Relaxed structures: P42/nmc Nb4O5(100) on P3121 GaPO4(10-12)

2 cells of Nb4O5(100) on 1 of GaPO4(10-12), with [001] along [1-210]; the film is strained by +4.3% and +0.9% in the plane and −2.0% along its normal. The learned potential PET-MAD placed the film on the substrate, for up to three pairs of terminations. DFT then relaxed up to 6 Å on each side of the interface, with the rest of the substrate held and the rest of the film rigid, and the same atoms of each slab alone.

The interface (18 Ga, 32 Nb, 112 O and 18 P atoms), relaxed in r2SCAN+rVV10:
180
Lattice="4.8423 0 0 0 13.858 0 0 0 46.08" pbc="T T F"
O 4.545 3.395 6.759
O 3.987 0.604 7.886
O 1.042 12.638 7.87
P 3.883 3.861 7.975
O 4.039 5.474 8.082
O 2.362 3.64 8.159
O 3.94 10.271 8.424
P 0.245 13.81 8.575
Ga 0.553 11.266 8.92
O 1.285 0.82 9.305
Ga 1.339 2.66 9.263
O 4.514 3.381 9.336
Ga 3.363 6.279 9.462
O 3.338 8.084 9.451
P 3.199 9.589 9.576
O 1.724 10.024 9.596
O 4.498 12.77 9.799
O 1.719 5.833 10.103
O 3.863 10.054 10.902
O 1.839 2.99 11.035
O 4.416 5.927 11.329
Ga 3.556 13.248 11.318
O 3.6 1.192 11.407
P 1.1 6.368 11.382
O 1.146 7.889 11.384
O 1.867 12.585 11.585
P 2.663 2.225 12.049
Ga 0.152 9.248 12.097
O 1.787 5.778 12.614
O 4.468 12.459 12.713
O 3.561 3.264 12.771
Ga 3.517 5.095 12.79
O 1.246 10.503 12.782
P 1.093 12.027 12.795
O 1.773 1.484 13.07
O 4.077 8.337 13.368
O 1.656 12.543 14.122
O 4.194 5.538 14.419
Ga 1.096 1.927 14.7
O 1.139 3.758 14.718
P 3.514 8.853 14.695
O 3.668 10.377 14.707
O 2.047 8.421 14.776
O 4.245 1.305 14.926
P 0.236 4.78 15.414
Ga 2.65 11.709 15.414
O 4.245 8.256 15.902
P 3.514 0.708 16.133
O 2.047 1.139 16.051
O 1.139 5.802 16.109
Ga 1.096 7.633 16.128
O 3.668 13.041 16.12
O 4.194 4.022 16.409
O 1.656 10.875 16.706
O 4.077 1.223 17.46
O 1.773 8.076 17.757
Ga 3.517 4.465 18.038
P 1.093 11.391 18.033
O 1.246 12.915 18.046
O 3.561 6.296 18.057
O 4.468 10.96 18.115
O 1.823 3.843 18.264
Ga 0.229 0.389 18.752
P 2.657 7.318 18.752
O 1.823 10.794 19.24
O 4.468 3.677 19.39
O 3.561 8.34 19.448
O 1.246 1.721 19.459
P 1.093 3.246 19.471
Ga 3.517 10.171 19.467
O 1.773 6.56 19.747
O 4.077 13.413 20.044
O 1.656 3.761 20.798
O 4.194 10.614 21.096
P 3.514 0.071 21.371
O 3.668 1.595 21.384
Ga 1.096 7.004 21.376
O 1.139 8.834 21.395
O 2.044 13.483 21.491
O 4.268 6.385 21.71
Ga 2.588 2.878 22.101
P 0.264 9.884 22.073
O 4.231 13.308 22.585
O 2.032 6.184 22.703
O 3.62 4.197 22.765
O 1.131 10.929 22.802
P 3.483 5.726 22.858
Ga 1.1 12.79 22.896
O 4.204 9.117 23.045
O 1.621 1.92 23.342
O 3.968 6.124 24.26
O 1.889 8.567 24.414
O 1.05 4.048 24.467
Ga 3.351 9.644 24.521
P 0.94 2.517 24.585
O 1.488 13.238 24.648
O 4.354 1.98 24.683
O 3.051 11.37 24.882
Ga 4.713 5.039 25.594
P 2.46 12.556 25.62
P 1.154 8.575 25.749
O 4.75 9.532 25.734
O 1.658 2.121 25.933
O 0.756 7.146 26.097
O 3.564 13.451 26.134
Ga 3.44 2.567 26.286
O 2.006 9.274 26.799
O 1.603 12.115 26.902
O 4.21 1.512 27.785
Nb 4.833 13.368 27.83
Nb 0.278 3.724 27.892
Nb 0.394 10.343 27.866
Nb 0.312 6.455 27.983
O 4.522 8.57 28.166
O 1.704 0.08 29.066
Nb 2.798 5.045 29.124
Nb 2.714 12.025 29.07
O 1.778 3.078 29.16
O 1.796 6.994 29.239
O 1.821 10.07 29.216
Nb 3.11 1.581 29.72
O 4.151 3.543 29.719
O 4.165 10.535 29.682
O 4.119 13.464 29.739
O 4.157 6.541 29.803
Nb 3.162 8.517 29.759
Nb 0.809 0.196 31.045
O 1.796 5.042 31.016
O 1.81 12.024 31.006
Nb 0.81 2.987 31.061
Nb 0.813 7.142 31.109
Nb 0.808 9.947 31.093
Nb 3.211 1.596 32.429
Nb 3.218 8.548 32.438
O 4.221 3.556 32.464
O 4.216 6.586 32.488
O 4.215 10.5 32.463
O 4.227 13.506 32.461
O 1.837 0.108 32.935
O 1.834 3.104 32.935
O 1.837 7.037 32.935
O 1.834 10.033 32.935
Nb 2.831 5.07 32.974
Nb 2.831 11.999 32.974
O 4.309 1.606 34.329
Nb 0.386 3.668 34.328
Nb 0.389 6.474 34.329
O 4.309 8.535 34.329
Nb 0.386 10.597 34.328
Nb 0.389 13.403 34.329
Nb 2.848 5.071 35.631
Nb 2.848 12 35.631
O 1.813 0.092 35.748
O 1.812 3.122 35.745
O 1.813 7.021 35.748
O 1.812 10.051 35.745
Nb 3.186 1.609 36.226
O 4.208 3.554 36.168
O 4.208 6.59 36.167
Nb 3.186 8.538 36.226
O 4.208 10.483 36.168
O 4.208 13.519 36.167
O 1.661 5.069 37.512
O 1.661 11.998 37.512
Nb 0.771 0.222 37.638
Nb 0.77 2.991 37.637
Nb 0.771 7.151 37.638
Nb 0.77 9.92 37.637
Nb 3.175 1.607 38.822
Nb 3.175 8.536 38.822
O 4.235 3.645 38.935
O 4.233 6.493 38.931
O 4.235 10.574 38.935
O 4.233 13.422 38.931
Nb 2.842 5.07 39.013
Nb 2.842 11.999 39.013
O 1.929 3.227 39.337
O 1.927 6.915 39.338
O 1.929 10.156 39.337
O 1.927 13.844 39.338

The strained slab of P42/nmc Nb4O5(100) alone (32 Nb and 40 O atoms), relaxed in r2SCAN+rVV10:
72
Lattice="4.8423 0 0 0 13.858 0 0 0 26.88" pbc="T T F"
O 4.652 10.057 7.075
O 0.361 1.704 7.503
Nb 0.4 5.975 8.429
Nb 0.173 10.918 8.519
Nb 0.27 0.155 8.627
Nb 0.289 3.328 8.678
O 1.858 0.114 9.739
O 1.896 3.09 9.743
O 1.732 6.95 9.737
O 1.739 10.074 9.706
Nb 2.719 11.983 9.745
Nb 2.701 5.079 9.775
O 4.168 6.551 10.151
Nb 3.141 8.499 10.346
O 4.091 10.385 10.312
Nb 3.264 1.564 10.433
O 4.147 3.519 10.418
O 4.154 13.472 10.367
O 1.781 5.014 11.625
Nb 0.778 7.132 11.634
Nb 0.778 9.857 11.635
O 1.842 11.988 11.602
Nb 0.797 0.206 11.694
Nb 0.813 2.949 11.711
O 4.212 6.528 13.034
Nb 3.194 8.478 12.983
O 4.211 10.433 13.042
Nb 3.237 1.557 13.056
O 4.215 3.5 13.073
O 4.221 13.471 13.064
O 1.829 0.06 13.525
O 1.826 3.056 13.526
O 1.829 6.989 13.525
O 1.826 9.986 13.526
Nb 2.823 5.022 13.564
Nb 2.823 11.951 13.564
O 4.301 1.558 14.919
Nb 0.379 3.62 14.918
Nb 0.381 6.426 14.919
O 4.301 8.488 14.919
Nb 0.379 10.549 14.918
Nb 0.381 13.355 14.919
Nb 2.84 5.023 16.221
Nb 2.84 11.952 16.221
O 1.805 0.044 16.338
O 1.804 3.074 16.336
O 1.805 6.973 16.338
O 1.804 10.003 16.336
Nb 3.178 1.561 16.817
O 4.2 3.506 16.758
O 4.201 6.542 16.757
Nb 3.178 8.49 16.817
O 4.2 10.435 16.758
O 4.201 13.471 16.757
O 1.653 5.021 18.102
O 1.653 11.95 18.102
Nb 0.763 0.174 18.228
Nb 0.762 2.943 18.227
Nb 0.763 7.103 18.228
Nb 0.762 9.872 18.227
Nb 3.167 1.559 19.412
Nb 3.167 8.488 19.412
O 4.227 3.597 19.525
O 4.225 6.445 19.521
O 4.227 10.526 19.525
O 4.225 13.374 19.521
Nb 2.834 5.022 19.603
Nb 2.834 11.951 19.603
O 1.921 3.179 19.927
O 1.919 6.867 19.928
O 1.921 10.108 19.927
O 1.919 13.796 19.928

The interface (18 Ga, 32 Nb, 112 O and 18 P atoms), relaxed in r2SCAN+rVV10:
180
Lattice="4.8423 0 0 0 13.858 0 0 0 48" pbc="T T F"
O 4.545 3.395 7.14
O 1.042 12.638 8.25
O 3.987 0.604 8.266
P 3.883 3.861 8.355
O 2.362 3.64 8.54
O 4.039 5.474 8.463
O 3.94 10.271 8.804
P 0.245 13.81 8.956
Ga 0.553 11.266 9.3
Ga 1.339 2.66 9.644
O 1.285 0.82 9.685
O 4.514 3.381 9.717
Ga 3.363 6.279 9.842
O 3.338 8.084 9.831
P 3.199 9.589 9.956
O 1.724 10.024 9.976
O 4.498 12.77 10.18
O 1.719 5.833 10.483
O 3.863 10.054 11.282
O 1.839 2.99 11.415
O 4.416 5.927 11.709
Ga 3.556 13.248 11.698
O 3.6 1.192 11.787
P 1.1 6.368 11.763
O 1.146 7.889 11.764
O 1.867 12.585 11.966
P 2.663 2.225 12.43
Ga 0.152 9.248 12.477
O 1.787 5.778 12.995
O 4.468 12.459 13.094
O 3.561 3.264 13.152
Ga 3.517 5.095 13.17
O 1.246 10.503 13.162
P 1.093 12.027 13.175
O 1.773 1.484 13.451
O 4.077 8.337 13.748
O 1.656 12.543 14.502
O 4.194 5.538 14.799
Ga 1.096 1.927 15.08
O 1.139 3.758 15.099
P 3.514 8.853 15.075
O 3.668 10.377 15.088
O 2.047 8.421 15.157
O 4.245 1.305 15.306
P 0.236 4.78 15.794
Ga 2.65 11.709 15.794
O 4.245 8.256 16.282
O 2.047 1.139 16.432
P 3.514 0.708 16.513
O 1.139 5.802 16.49
Ga 1.096 7.633 16.509
O 3.668 13.041 16.501
O 4.194 4.022 16.789
O 1.656 10.875 17.087
O 4.077 1.223 17.84
O 1.773 8.076 18.138
Ga 3.517 4.465 18.418
O 3.561 6.296 18.437
P 1.093 11.391 18.414
O 1.246 12.915 18.426
O 4.468 10.96 18.495
O 1.823 3.843 18.645
Ga 0.229 0.389 19.133
P 2.657 7.318 19.133
O 1.823 10.794 19.62
O 1.246 1.721 19.839
O 4.468 3.677 19.77
O 3.561 8.34 19.828
Ga 3.517 10.171 19.847
P 1.093 3.246 19.852
O 1.773 6.56 20.128
O 4.077 13.413 20.425
O 1.656 3.761 21.179
O 4.194 10.614 21.476
P 3.514 0.071 21.752
O 3.668 1.595 21.765
Ga 1.096 7.004 21.757
O 1.139 8.834 21.775
O 2.042 13.523 21.91
O 4.228 6.457 21.988
Ga 2.681 2.956 22.451
P 0.267 9.883 22.463
O 4.256 13.328 22.96
O 3.728 4.277 23.097
O 2.033 6.18 23.091
O 1.215 10.903 23.093
P 3.518 5.793 23.176
Ga 1.099 12.705 23.261
O 4.233 9.179 23.495
O 1.613 2.314 23.8
O 4.05 6.293 24.514
O 1.557 12.807 25.024
O 4.335 2.459 25.09
P 0.978 2.831 25.09
O 1.925 8.972 25.194
Ga 3.648 9.528 25.169
O 1.192 4.33 25.288
O 3.613 11.333 25.401
Ga 0.209 5.785 25.941
P 2.747 12.483 25.936
O 3.679 13.687 25.941
O 4.597 8.293 26.149
O 1.656 2.134 26.315
Ga 3.414 1.538 26.383
P 1.272 8.308 26.413
O 1.654 6.825 26.508
O 2.199 12.202 27.358
O 4.381 5.326 27.59
O 1.616 9.099 27.676
O 4.146 2.022 27.955
O 3.965 9.874 27.977
Nb 0.477 3.639 28.26
Nb 0.694 10.979 28.279
O 4.569 12.654 28.296
Nb 3.08 12.611 29.432
Nb 3.362 5.331 29.451
Nb 3.012 9.235 29.461
O 2.345 0.501 29.556
Nb 3.173 2.6 29.616
O 2.503 7.362 29.577
O 4.545 8.87 30.841
Nb 0.76 10.882 30.843
Nb 0.679 3.944 30.866
O 4.585 5.897 30.919
O 4.542 12.873 30.899
O 4.54 1.946 30.984
O 2.127 5.44 31.291
Nb 1.111 0.481 31.434
O 2.079 2.469 31.423
Nb 1.151 7.391 31.397
O 2.107 9.364 31.386
O 2.124 12.377 31.355
O 4.431 3.921 32.745
Nb 3.566 8.789 32.749
O 4.434 10.854 32.7
Nb 3.534 1.85 32.792
Nb 3.529 5.99 32.756
Nb 3.557 12.917 32.765
Nb 1.105 0.454 34.108
O 2.103 2.421 34.145
O 2.102 5.415 34.147
Nb 1.105 7.383 34.108
O 2.103 9.35 34.145
O 2.102 12.344 34.147
O 4.556 1.951 34.617
O 4.559 5.884 34.616
O 4.556 8.88 34.617
O 4.559 12.813 34.616
Nb 0.711 3.917 34.655
Nb 0.711 10.846 34.655
O 2.204 0.452 36.003
Nb 3.109 2.516 35.999
Nb 3.111 5.319 36
O 2.204 7.381 36.003
Nb 3.109 9.445 35.999
Nb 3.111 12.248 36
O 4.57 1.958 37.366
Nb 0.652 3.918 37.371
O 4.571 5.879 37.367
O 4.57 8.887 37.366
Nb 0.652 10.847 37.371
O 4.571 12.808 37.367
Nb 1.09 0.459 37.889
O 2.103 2.421 37.864
O 2.099 5.419 37.864
Nb 1.09 7.388 37.889
O 2.103 9.35 37.864
O 2.099 12.348 37.864
O 4.202 3.919 39.239
O 4.202 10.848 39.239
Nb 3.491 1.948 39.261
Nb 3.488 5.863 39.261
Nb 3.491 8.877 39.261
Nb 3.488 12.792 39.261
Nb 1.395 0.46 40.525
Nb 1.395 7.389 40.525
O 2.329 2.087 40.835
O 2.312 5.745 40.821
O 2.329 9.015 40.835
O 2.312 12.674 40.821

The strained slab of P42/nmc Nb4O5(100) alone (32 Nb and 40 O atoms), relaxed in r2SCAN+rVV10:
72
Lattice="4.8423 0 0 0 13.858 0 0 0 25.92" pbc="T T F"
O 4.216 2.176 6.587
O 4.215 5.612 6.586
O 4.199 9.106 6.571
O 4.198 12.54 6.57
Nb 0.216 3.893 6.782
Nb 0.197 10.822 6.774
O 2.303 0.433 8.125
Nb 3.017 2.366 8.09
Nb 3.019 5.421 8.09
O 2.303 7.358 8.125
Nb 3.021 9.303 8.091
Nb 3.023 12.343 8.091
Nb 0.569 3.895 9.387
Nb 0.567 10.824 9.385
O 4.401 1.926 9.487
O 4.401 5.863 9.489
O 4.401 8.852 9.487
O 4.4 12.795 9.488
Nb 0.99 0.43 9.987
O 1.937 2.374 9.979
O 1.937 5.415 9.979
Nb 0.99 7.358 9.987
O 1.934 9.302 9.977
O 1.935 12.345 9.977
Nb 3.389 1.842 11.344
O 4.26 3.894 11.326
Nb 3.389 5.947 11.345
Nb 3.388 8.77 11.343
O 4.263 10.823 11.323
Nb 3.388 12.877 11.344
Nb 0.942 0.431 12.69
O 1.94 2.398 12.728
O 1.939 5.393 12.729
Nb 0.942 7.36 12.69
O 1.94 9.327 12.728
O 1.939 12.322 12.729
O 4.393 1.929 13.199
Nb 0.548 3.894 13.238
O 4.396 5.861 13.199
O 4.393 8.858 13.199
Nb 0.548 10.823 13.238
O 4.396 12.79 13.199
O 2.041 0.43 14.585
Nb 2.946 2.493 14.581
Nb 2.948 5.296 14.582
O 2.041 7.359 14.585
Nb 2.946 9.422 14.581
Nb 2.948 12.226 14.582
O 4.407 1.935 15.948
O 4.408 5.857 15.949
O 4.407 8.864 15.948
O 4.408 12.786 15.949
Nb 0.488 3.895 15.953
Nb 0.488 10.824 15.953
O 1.94 2.399 16.446
O 1.936 5.396 16.446
O 1.94 9.328 16.446
O 1.936 12.325 16.446
Nb 0.927 0.437 16.472
Nb 0.927 7.366 16.472
Nb 3.328 1.925 17.843
O 4.039 3.896 17.822
Nb 3.325 5.84 17.843
Nb 3.328 8.854 17.843
O 4.039 10.825 17.822
Nb 3.325 12.769 17.843
Nb 1.232 0.437 19.107
Nb 1.232 7.366 19.107
O 2.166 2.064 19.417
O 2.148 5.722 19.403
O 2.166 8.993 19.417
O 2.148 12.651 19.403

The interface (18 Ga, 32 Nb, 112 O and 18 P atoms), relaxed in r2SCAN+rVV10:
180
Lattice="4.8423 0 0 0 13.858 0 0 0 48" pbc="T T F"
O 4.545 3.395 7.252
O 3.987 0.604 8.378
O 1.042 12.638 8.362
P 3.883 3.861 8.467
O 4.039 5.474 8.575
O 2.362 3.64 8.652
O 3.94 10.271 8.916
P 0.245 13.81 9.068
Ga 0.553 11.266 9.412
O 1.285 0.82 9.797
Ga 1.339 2.66 9.756
O 4.514 3.381 9.829
O 3.338 8.084 9.943
Ga 3.363 6.279 9.954
P 3.199 9.589 10.068
O 1.724 10.024 10.088
O 4.498 12.77 10.292
O 1.719 5.833 10.595
O 3.863 10.054 11.394
O 1.839 2.99 11.527
O 4.416 5.927 11.821
Ga 3.556 13.248 11.81
O 3.6 1.192 11.899
P 1.1 6.368 11.875
O 1.146 7.889 11.877
O 1.867 12.585 12.078
P 2.663 2.225 12.542
Ga 0.152 9.248 12.589
O 1.787 5.778 13.107
O 4.468 12.459 13.206
O 3.561 3.264 13.263
Ga 3.517 5.095 13.282
O 1.246 10.503 13.274
P 1.093 12.027 13.287
O 1.773 1.484 13.563
O 4.077 8.337 13.86
O 1.656 12.543 14.614
O 4.194 5.538 14.911
Ga 1.096 1.927 15.192
O 1.139 3.758 15.211
P 3.514 8.853 15.187
O 3.668 10.377 15.2
O 2.047 8.421 15.269
O 4.245 1.305 15.418
P 0.236 4.78 15.906
Ga 2.65 11.709 15.906
O 4.245 8.256 16.394
O 2.047 1.139 16.544
P 3.514 0.708 16.625
O 1.139 5.802 16.602
Ga 1.096 7.633 16.621
O 3.668 13.041 16.613
O 4.194 4.022 16.901
O 1.656 10.875 17.199
O 4.077 1.223 17.952
O 1.773 8.076 18.25
Ga 3.517 4.465 18.53
O 3.561 6.296 18.549
P 1.093 11.391 18.526
O 1.246 12.915 18.538
O 4.468 10.96 18.607
O 1.823 3.843 18.757
Ga 0.229 0.389 19.245
P 2.657 7.318 19.245
O 1.823 10.794 19.732
O 4.468 3.677 19.882
O 3.561 8.34 19.94
O 1.246 1.721 19.951
P 1.093 3.246 19.964
Ga 3.517 10.171 19.959
O 1.773 6.56 20.24
O 4.077 13.413 20.537
O 1.656 3.761 21.291
O 4.194 10.614 21.588
P 3.514 0.071 21.864
O 3.668 1.595 21.877
Ga 1.096 7.004 21.869
O 1.139 8.834 21.887
O 2.033 13.516 21.904
O 4.261 6.354 22.078
Ga 2.619 2.92 22.623
P 0.223 9.844 22.582
O 4.229 13.301 23.067
O 2.051 6.118 23.154
Ga 1.089 12.694 23.22
O 3.702 4.21 23.291
P 3.531 5.744 23.287
O 1.105 10.874 23.312
O 4.144 9.098 23.532
O 1.751 2.198 24.097
O 4.102 6.266 24.606
O 1.863 13.248 24.762
O 1.833 8.425 24.99
Ga 3.377 9.379 25.145
P 1.127 2.632 25.432
O 4.581 1.973 25.55
O 1.054 4.141 25.536
O 3.081 11.143 25.471
P 2.398 12.413 25.926
Ga 4.597 5.428 26.196
O 4.527 8.611 26.305
P 1.16 8.203 26.35
O 1.943 2.083 26.678
O 1.251 6.707 26.747
O 3.458 13.252 26.661
Ga 3.563 1.216 26.861
O 1.194 12.19 26.861
O 1.879 9.084 27.377
O 4.346 0.996 28.513
O 4.409 3.807 28.756
Nb 0.531 5.765 28.763
O 4.423 7.639 28.824
O 4.45 10.784 28.759
Nb 0.695 12.583 28.754
O 1.827 0.336 29.124
Nb 0.937 2.381 29.182
O 1.872 4.322 29.161
Nb 0.789 9.189 29.186
O 1.893 7.047 29.33
O 1.977 11.453 29.333
Nb 3.319 0.935 30.415
O 4.421 12.815 30.374
Nb 3.313 3.712 30.452
O 4.352 5.731 30.459
Nb 3.286 7.814 30.495
Nb 3.389 10.615 30.516
O 1.945 0.339 31.895
Nb 0.915 2.297 31.858
O 1.922 4.292 31.925
Nb 0.934 9.237 31.885
O 1.945 11.206 31.94
O 1.913 7.267 31.972
O 4.369 0.807 32.325
O 4.367 3.804 32.339
O 4.37 7.731 32.344
Nb 0.543 5.767 32.444
O 4.395 10.756 32.356
Nb 0.56 12.718 32.433
Nb 2.961 0.251 33.763
O 2.039 2.313 33.763
Nb 2.959 4.375 33.763
Nb 2.961 7.18 33.763
O 2.039 9.242 33.763
Nb 2.959 11.304 33.763
Nb 0.561 5.777 35.117
Nb 0.561 12.706 35.117
O 4.407 0.816 35.158
O 4.406 3.808 35.154
O 4.407 7.745 35.158
O 4.406 10.737 35.154
O 1.952 0.357 35.614
O 1.953 4.271 35.617
O 1.952 7.286 35.614
O 1.953 11.2 35.617
Nb 0.946 2.315 35.666
Nb 0.946 9.244 35.666
Nb 3.395 0.928 36.988
Nb 3.396 3.693 36.988
Nb 3.395 7.857 36.988
Nb 3.396 10.622 36.988
O 4.469 5.777 37.1
O 4.469 12.706 37.1
Nb 0.923 2.314 38.26
Nb 0.923 9.243 38.26
O 1.875 0.361 38.367
O 1.879 4.261 38.368
O 1.875 7.29 38.367
O 1.879 11.19 38.368
O 4.386 0.793 38.916
O 4.38 3.827 38.907
O 4.386 7.722 38.916
O 4.38 10.756 38.907
Nb 0.446 5.77 39.035
Nb 0.446 12.699 39.035
Nb 2.85 0.395 40.111
Nb 2.848 4.253 40.126
Nb 2.85 7.324 40.111
Nb 2.848 11.182 40.126
O 2.672 2.323 40.734
O 2.672 9.252 40.734

The strained slab of P42/nmc Nb4O5(100) alone (32 Nb and 40 O atoms), relaxed in r2SCAN+rVV10:
72
Lattice="4.8423 0 0 0 13.858 0 0 0 25.6" pbc="T T F"
O 4.426 0.673 6.811
O 4.426 3.958 6.812
O 4.426 7.602 6.812
O 4.426 10.887 6.812
Nb 0.487 5.781 7.207
Nb 0.487 12.71 7.206
O 1.878 0.296 7.263
Nb 0.853 2.316 7.314
O 1.878 4.335 7.262
O 1.878 7.226 7.263
Nb 0.853 9.245 7.314
O 1.878 11.264 7.262
Nb 3.288 0.935 8.517
Nb 3.288 3.696 8.517
Nb 3.288 7.864 8.517
Nb 3.288 10.625 8.517
O 4.078 5.78 8.651
O 4.079 12.709 8.651
Nb 0.865 2.316 9.922
Nb 0.865 9.245 9.922
O 1.904 0.359 9.988
O 1.903 4.273 9.987
O 1.904 7.288 9.988
O 1.903 11.202 9.987
O 4.34 0.807 10.408
O 4.339 3.826 10.408
O 4.34 7.736 10.408
O 4.339 10.755 10.408
Nb 0.549 5.781 10.495
Nb 0.549 12.71 10.496
Nb 2.922 0.254 11.817
O 1.999 2.316 11.817
Nb 2.92 4.378 11.816
Nb 2.922 7.183 11.817
O 1.999 9.245 11.817
Nb 2.92 11.307 11.816
O 4.367 0.819 13.212
O 4.367 3.811 13.208
Nb 0.522 5.78 13.171
O 4.367 7.748 13.212
O 4.367 10.74 13.208
Nb 0.522 12.709 13.171
O 1.913 0.36 13.668
Nb 0.907 2.318 13.72
O 1.913 4.274 13.67
O 1.913 7.289 13.668
Nb 0.907 9.247 13.72
O 1.913 11.203 13.67
Nb 3.356 0.931 15.041
Nb 3.357 3.696 15.041
Nb 3.356 7.86 15.041
Nb 3.357 10.625 15.041
O 4.43 5.78 15.154
O 4.43 12.709 15.154
Nb 0.884 2.317 16.313
Nb 0.884 9.246 16.313
O 1.836 0.363 16.42
O 1.84 4.264 16.421
O 1.836 7.292 16.42
O 1.84 11.193 16.421
O 4.347 0.796 16.969
O 4.34 3.829 16.961
O 4.347 7.725 16.969
O 4.34 10.758 16.961
Nb 0.407 5.773 17.089
Nb 0.407 12.702 17.089
Nb 2.81 0.398 18.165
Nb 2.808 4.256 18.18
Nb 2.81 7.327 18.165
Nb 2.808 11.185 18.18
O 2.633 2.326 18.787
O 2.633 9.255 18.787
